Relaxed point defects in SnO2 (Pbcn)

Each is one defect in a periodic cell, named by the atoms that it adds and removes. Nearby atoms may have rearranged, and its site needn't be the most stable one. Unless it was free, the lattice is the bulk crystal's, which may come from another functional.

Ni in place of one Sn atom (NiO64Sn31, charge -2, atomic moments summing to 2 μB), loosely relaxed in r2SCAN:
96
Lattice="9.4622 -5.7446 0 9.4622 5.7446 0 0 -5.7446 10.4772" pbc="T T T"
O 5.983 -3.489 0.395
O 10.733 -3.478 0.402
O 1.117 -0.589 0.411
O 5.848 -0.63 0.43
O 10.555 -0.601 0.413
O 15.264 -0.615 0.404
O 6.02 2.265 0.426
O 10.736 2.259 0.417
Ni 9.463 -4.833 1.306
Sn 7.13 -1.976 1.321
Sn 11.796 -1.976 1.292
Sn 2.34 -1.876 1.304
Sn 16.586 -1.876 1.309
Sn 4.747 0.948 1.314
Sn 14.177 0.948 1.299
Sn 9.462 0.955 1.306
O 8.193 -3.477 2.214
O 12.942 -3.488 2.22
O 3.662 -0.616 2.21
O 8.371 -0.601 2.201
O 13.079 -0.63 2.184
O 17.81 -0.589 2.201
O 8.189 2.26 2.198
O 12.903 2.265 2.189
O 5.776 -5.126 3.038
O 10.554 -5.125 3.033
O 1.279 -2.255 3.035
O 5.992 -2.252 3.043
O 15.464 -2.252 3.026
O 5.83 0.627 3.047
O 10.542 0.629 3.036
O 10.772 -2.221 3.064
Sn 9.459 -6.634 3.865
Sn 11.794 -3.852 3.911
Sn 7.126 -3.834 3.882
Sn 9.457 -0.953 3.916
Sn 14.166 -0.963 3.914
Sn 4.737 -0.946 3.934
Sn 7.109 1.947 3.921
Sn 11.825 1.934 3.915
O 13.111 -5.129 4.832
O 3.459 -2.261 4.83
O 8.191 -2.251 4.829
O 12.914 -2.277 4.834
O 17.658 -2.235 4.814
O 8.371 0.62 4.817
O 13.085 0.61 4.826
O 8.348 -5.134 4.856
O 5.803 -6.374 5.646
O 10.542 -6.373 5.649
O 1.278 -3.502 5.646
O 6.018 -3.502 5.636
O 15.476 -3.491 5.647
O 10.551 -0.62 5.641
O 10.735 -3.493 5.668
O 5.824 -0.622 5.66
Sn 7.104 -7.668 6.541
Sn 11.817 -7.68 6.547
Sn 4.731 -4.794 6.546
Sn 9.464 -4.809 6.549
Sn 14.194 -4.79 6.546
Sn 7.107 -1.935 6.545
Sn 9.461 0.935 6.543
Sn 11.821 -1.922 6.552
O 8.375 -6.365 7.45
O 13.101 -6.367 7.431
O 8.183 -3.502 7.445
O 12.911 -3.491 7.445
O 17.652 -3.493 7.424
O 8.383 -0.629 7.441
O 13.123 -0.63 7.445
O 3.443 -3.502 7.455
O 1.113 -5.134 8.238
O 6.011 -8.022 8.26
O 10.734 -7.996 8.263
O 5.839 -5.134 8.266
O 10.553 -5.125 8.275
O 15.275 -5.129 8.261
O 6.003 -2.261 8.262
O 10.729 -2.237 8.279
Sn 4.76 -6.707 9.178
Sn 9.469 -6.697 9.176
Sn 14.189 -6.691 9.158
Sn 16.593 -3.853 9.181
Sn 2.336 -3.835 9.21
Sn 7.098 -3.81 9.177
Sn 11.816 -3.799 9.172
Sn 9.465 -0.89 9.226
O 8.154 -7.966 10.028
O 12.933 -7.996 10.048
O 13.093 -5.119 10.045
O 3.685 -5.127 10.054
O 8.381 -5.116 10.056
O 17.832 -5.126 10.06
O 8.184 -2.256 10.056
O 12.925 -2.253 10.066

Ni in place of one Sn atom (NiO64Sn31, atomic moments summing to 1.9 μB), loosely relaxed in r2SCAN:
96
Lattice="9.4622 -5.7446 0 9.4622 5.7446 0 0 -5.7446 10.4772" pbc="T T T"
O 6.018 -3.498 0.417
O 5.834 -0.628 0.416
O 10.545 -0.623 0.409
O 15.276 -0.61 0.398
O 6.009 2.264 0.414
O 10.733 2.268 0.413
O 10.703 -3.565 0.464
O 1.075 -0.575 0.456
Ni 9.459 -4.865 1.308
Sn 2.355 -1.896 1.315
Sn 7.129 -1.945 1.298
Sn 11.8 -1.941 1.316
Sn 16.568 -1.899 1.3
Sn 4.745 0.944 1.308
Sn 14.18 0.946 1.304
Sn 9.461 0.956 1.307
O 8.228 -3.568 2.149
O 12.904 -3.501 2.194
O 3.65 -0.611 2.216
O 8.382 -0.625 2.204
O 13.095 -0.627 2.198
O 17.844 -0.586 2.164
O 8.188 2.264 2.202
O 12.914 2.265 2.2
O 10.478 -5.095 2.912
O 5.814 -5.133 3.024
O 6.037 -2.264 3.021
O 15.47 -2.251 3.022
O 1.283 -2.244 3.039
O 10.734 -2.239 3.049
O 5.829 0.619 3.036
O 10.546 0.627 3.033
Sn 9.443 -6.672 3.879
Sn 7.118 -3.835 3.905
Sn 11.796 -3.84 3.901
Sn 4.746 -0.956 3.927
Sn 14.184 -0.956 3.927
Sn 9.463 -0.933 3.938
Sn 7.1 1.936 3.926
Sn 11.829 1.93 3.927
O 8.375 -5.129 4.819
O 13.097 -5.128 4.811
O 3.468 -2.261 4.827
O 8.193 -2.254 4.817
O 12.905 -2.269 4.811
O 17.647 -2.242 4.817
O 8.368 0.621 4.832
O 13.098 0.614 4.822
O 10.561 -6.348 5.607
O 6.021 -3.491 5.638
O 10.735 -3.493 5.639
O 5.814 -6.364 5.651
O 1.273 -3.489 5.652
O 15.47 -3.488 5.65
O 5.824 -0.614 5.653
O 10.545 -0.617 5.664
Sn 7.093 -7.669 6.549
Sn 11.821 -7.669 6.541
Sn 4.731 -4.785 6.545
Sn 9.463 -4.797 6.537
Sn 14.192 -4.792 6.546
Sn 7.105 -1.924 6.55
Sn 11.833 -1.924 6.543
Sn 9.462 0.948 6.555
O 8.381 -6.362 7.428
O 13.102 -6.359 7.437
O 8.19 -3.488 7.44
O 12.916 -3.487 7.443
O 13.111 -0.618 7.441
O 3.444 -3.49 7.451
O 17.652 -3.492 7.454
O 8.364 -0.601 7.485
O 6.021 -8.012 8.282
O 10.733 -7.998 8.274
O 1.085 -5.125 8.276
O 5.825 -5.128 8.271
O 10.557 -5.122 8.26
O 15.289 -5.127 8.281
O 5.996 -2.26 8.264
O 10.74 -2.239 8.278
Sn 4.741 -6.699 9.165
Sn 9.463 -6.676 9.153
Sn 14.181 -6.699 9.164
Sn 2.349 -3.832 9.183
Sn 7.095 -3.813 9.165
Sn 11.824 -3.807 9.168
Sn 16.589 -3.839 9.191
Sn 9.479 -0.925 9.214
O 8.196 -7.986 10.043
O 12.892 -8.006 10.069
O 3.646 -5.133 10.069
O 8.377 -5.118 10.059
O 13.095 -5.125 10.056
O 8.179 -2.244 10.054
O 12.913 -2.245 10.07
O 17.905 -5.094 10.183

Ni in place of one Sn atom (NiO64Sn31, charge +2, atomic moments summing to 1.7 μB), loosely relaxed in r2SCAN:
96
Lattice="9.4622 -5.7446 0 9.4622 5.7446 0 0 -5.7446 10.4772" pbc="T T T"
O 5.811 -0.599 0.384
O 10.539 -0.621 0.413
O 15.261 -0.613 0.405
O 5.985 2.267 0.395
O 10.738 2.288 0.414
O 10.601 -3.671 0.521
O 6.131 -3.521 0.497
O 1.054 -0.561 0.481
Ni 9.463 -5.008 1.308
Sn 2.377 -1.917 1.34
Sn 16.548 -1.917 1.274
Sn 7.112 -1.844 1.26
Sn 4.725 0.956 1.293
Sn 9.462 0.98 1.307
Sn 14.2 0.956 1.321
Sn 11.812 -1.844 1.355
O 8.323 -3.671 2.095
O 12.792 -3.522 2.116
O 17.873 -0.563 2.134
O 3.665 -0.613 2.209
O 8.386 -0.62 2.201
O 13.115 -0.6 2.228
O 8.187 2.287 2.2
O 12.94 2.267 2.218
O 10.499 -5.162 2.91
O 5.855 -5.136 3.028
O 1.277 -2.264 3.038
O 6.092 -2.267 2.999
O 10.637 -2.29 2.997
O 15.466 -2.244 3.003
O 5.821 0.629 3.012
O 10.558 0.611 3.023
Sn 9.461 -6.695 3.91
Sn 11.774 -3.852 3.899
Sn 4.756 -0.951 3.925
Sn 14.203 -0.956 3.948
Sn 9.45 -0.92 3.947
Sn 7.092 1.942 3.924
Sn 11.836 1.919 3.935
Sn 7.074 -3.836 3.976
O 8.385 -5.12 4.8
O 13.1 -5.115 4.798
O 3.473 -2.254 4.814
O 8.183 -2.262 4.809
O 12.87 -2.258 4.762
O 17.634 -2.231 4.811
O 8.367 0.634 4.828
O 13.115 0.613 4.823
O 10.566 -6.329 5.616
O 10.724 -3.486 5.629
O 15.463 -3.468 5.649
O 5.828 -0.6 5.645
O 5.829 -6.356 5.661
O 1.28 -3.474 5.654
O 5.998 -3.467 5.664
O 10.542 -0.607 5.66
Sn 11.83 -7.646 6.529
Sn 4.731 -4.788 6.545
Sn 9.458 -4.781 6.54
Sn 14.193 -4.782 6.546
Sn 11.83 -1.926 6.524
Sn 7.096 -7.671 6.566
Sn 7.095 -1.901 6.562
Sn 9.466 0.964 6.551
O 8.384 -6.352 7.431
O 13.098 -6.345 7.446
O 3.464 -3.466 7.428
O 8.183 -3.473 7.437
O 12.924 -3.467 7.443
O 13.097 -0.611 7.43
O 17.663 -3.486 7.463
O 8.36 -0.584 7.476
O 6.055 -8.002 8.329
O 10.742 -8.007 8.282
O 1.076 -5.119 8.292
O 5.807 -5.13 8.269
O 10.556 -5.11 8.264
O 15.286 -5.115 8.295
O 5.99 -2.254 8.278
O 10.754 -2.23 8.281
Sn 4.723 -6.702 9.143
Sn 9.473 -6.665 9.145
Sn 2.388 -3.835 9.117
Sn 14.168 -6.697 9.168
Sn 16.613 -3.852 9.194
Sn 7.089 -3.826 9.155
Sn 11.833 -3.802 9.168
Sn 9.464 -0.949 9.183
O 8.288 -8.034 10.097
O 12.833 -8.012 10.094
O 3.606 -5.137 10.065
O 8.365 -5.134 10.069
O 13.102 -5.117 10.08
O 8.187 -2.264 10.055
O 12.923 -2.245 10.089
O 17.888 -5.162 10.182

Ni in place of one Sn atom (NiO64Sn31, charge -1, atomic moments summing to 1 μB), loosely relaxed in r2SCAN:
96
Lattice="9.4622 -5.7446 0 9.4622 5.7446 0 0 -5.7446 10.4772" pbc="T T T"
O 5.995 -3.487 0.401
O 10.723 -3.484 0.405
O 5.845 -0.633 0.427
O 10.562 -0.587 0.403
O 15.279 -0.605 0.394
O 6.021 2.264 0.413
O 10.725 2.288 0.412
O 1.075 -0.542 0.463
Ni 9.452 -4.871 1.309
Sn 7.147 -1.969 1.305
Sn 11.794 -1.965 1.286
Sn 2.346 -1.875 1.311
Sn 16.568 -1.892 1.305
Sn 4.751 0.947 1.306
Sn 14.178 0.947 1.299
Sn 9.463 0.961 1.302
O 8.235 -3.542 2.166
O 12.933 -3.493 2.205
O 3.654 -0.608 2.216
O 8.386 -0.615 2.197
O 13.086 -0.631 2.181
O 17.804 -0.598 2.194
O 8.189 2.26 2.2
O 12.907 2.27 2.189
O 10.476 -5.094 2.924
O 5.787 -5.127 3.03
O 6.031 -2.262 3.024
O 15.464 -2.257 3.025
O 1.285 -2.24 3.038
O 5.835 0.618 3.037
O 10.542 0.636 3.033
O 10.767 -2.22 3.054
Sn 9.438 -6.66 3.867
Sn 7.137 -3.844 3.875
Sn 11.791 -3.845 3.885
Sn 4.751 -0.954 3.924
Sn 14.171 -0.961 3.914
Sn 9.467 -0.942 3.923
Sn 7.104 1.939 3.924
Sn 11.831 1.932 3.917
O 8.364 -5.137 4.836
O 13.1 -5.128 4.808
O 3.472 -2.263 4.823
O 8.198 -2.254 4.814
O 12.913 -2.277 4.82
O 17.654 -2.247 4.822
O 8.37 0.617 4.826
O 13.088 0.609 4.823
O 5.81 -6.37 5.643
O 10.561 -6.354 5.606
O 1.277 -3.493 5.644
O 6.029 -3.5 5.625
O 10.739 -3.497 5.639
O 15.475 -3.491 5.65
O 5.827 -0.617 5.651
O 10.546 -0.621 5.655
Sn 7.096 -7.667 6.548
Sn 11.825 -7.671 6.536
Sn 4.736 -4.787 6.54
Sn 9.469 -4.805 6.537
Sn 14.191 -4.788 6.54
Sn 7.112 -1.93 6.538
Sn 11.832 -1.923 6.542
Sn 9.465 0.945 6.548
O 8.387 -6.365 7.433
O 13.108 -6.358 7.425
O 3.444 -3.496 7.448
O 8.196 -3.491 7.435
O 12.912 -3.487 7.443
O 17.653 -3.495 7.448
O 13.122 -0.623 7.439
O 8.369 -0.606 7.474
O 6.013 -8.017 8.27
O 10.74 -7.985 8.253
O 1.098 -5.125 8.259
O 5.84 -5.129 8.261
O 10.56 -5.116 8.262
O 15.293 -5.122 8.268
O 6.006 -2.257 8.253
O 10.736 -2.228 8.279
Sn 4.756 -6.695 9.172
Sn 9.476 -6.684 9.164
Sn 14.194 -6.687 9.154
Sn 2.342 -3.822 9.203
Sn 7.103 -3.806 9.163
Sn 11.82 -3.795 9.173
Sn 16.595 -3.84 9.195
Sn 9.477 -0.9 9.221
O 8.17 -7.964 10.023
O 12.931 -7.99 10.048
O 8.384 -5.109 10.05
O 13.101 -5.109 10.043
O 3.673 -5.126 10.056
O 8.183 -2.237 10.052
O 12.904 -2.227 10.067
O 17.894 -5.091 10.17

Ni in place of one Sn atom (NiO64Sn31, charge +1, atomic moments summing to 0.8 μB), loosely relaxed in r2SCAN:
96
Lattice="9.4622 -5.7446 0 9.4622 5.7446 0 0 -5.7446 10.4772" pbc="T T T"
O 6.041 -3.501 0.436
O 5.832 -0.624 0.407
O 10.536 -0.622 0.415
O 15.26 -0.613 0.397
O 6 2.266 0.407
O 10.728 2.294 0.418
O 10.621 -3.616 0.508
O 1.05 -0.533 0.484
Ni 9.457 -4.936 1.31
Sn 2.366 -1.897 1.334
Sn 7.137 -1.921 1.282
Sn 11.788 -1.912 1.34
Sn 16.555 -1.896 1.281
Sn 4.745 0.943 1.303
Sn 14.178 0.947 1.311
Sn 9.459 0.971 1.308
O 8.297 -3.613 2.117
O 17.872 -0.534 2.135
O 12.873 -3.506 2.174
O 3.662 -0.614 2.219
O 8.385 -0.622 2.202
O 13.094 -0.621 2.211
O 8.191 2.294 2.2
O 12.919 2.267 2.21
O 10.497 -5.128 2.906
O 5.826 -5.136 3.02
O 6.072 -2.276 3.007
O 1.278 -2.248 3.04
O 15.48 -2.232 3.013
O 5.828 0.624 3.03
O 10.545 0.625 3.031
O 10.71 -2.256 3.052
Sn 9.464 -6.673 3.902
Sn 11.794 -3.853 3.907
Sn 7.121 -3.846 3.91
Sn 4.759 -0.963 3.926
Sn 9.454 -0.925 3.944
Sn 14.188 -0.948 3.934
Sn 7.097 1.944 3.923
Sn 11.83 1.924 3.933
O 8.387 -5.129 4.812
O 13.103 -5.131 4.808
O 3.47 -2.262 4.826
O 8.192 -2.263 4.809
O 12.897 -2.268 4.797
O 17.643 -2.229 4.807
O 8.364 0.63 4.828
O 13.099 0.613 4.828
O 10.57 -6.343 5.622
O 6.019 -3.493 5.635
O 10.736 -3.492 5.641
O 15.465 -3.479 5.648
O 5.817 -6.361 5.655
O 1.271 -3.484 5.653
O 5.826 -0.614 5.65
O 10.54 -0.613 5.666
Sn 11.825 -7.672 6.548
Sn 4.73 -4.784 6.548
Sn 9.464 -4.791 6.543
Sn 14.191 -4.792 6.547
Sn 7.096 -1.927 6.548
Sn 11.831 -1.921 6.541
Sn 7.092 -7.667 6.553
Sn 9.457 0.953 6.553
O 8.382 -6.359 7.429
O 13.096 -6.359 7.444
O 8.188 -3.483 7.442
O 12.919 -3.478 7.447
O 13.106 -0.617 7.441
O 3.442 -3.492 7.457
O 17.647 -3.493 7.455
O 8.352 -0.599 7.475
O 6.028 -8.011 8.299
O 10.729 -8.009 8.287
O 1.07 -5.126 8.286
O 5.821 -5.131 8.269
O 10.556 -5.114 8.267
O 15.277 -5.131 8.286
O 5.989 -2.262 8.269
O 10.742 -2.228 8.288
Sn 4.735 -6.693 9.163
Sn 9.468 -6.669 9.151
Sn 14.162 -6.708 9.17
Sn 16.586 -3.856 9.188
Sn 2.343 -3.845 9.181
Sn 7.09 -3.82 9.162
Sn 11.824 -3.8 9.174
Sn 9.458 -0.929 9.195
O 8.218 -8.008 10.045
O 12.848 -8.021 10.091
O 3.63 -5.137 10.076
O 8.373 -5.122 10.064
O 13.09 -5.122 10.065
O 8.182 -2.249 10.056
O 12.904 -2.231 10.081
O 17.883 -5.129 10.189
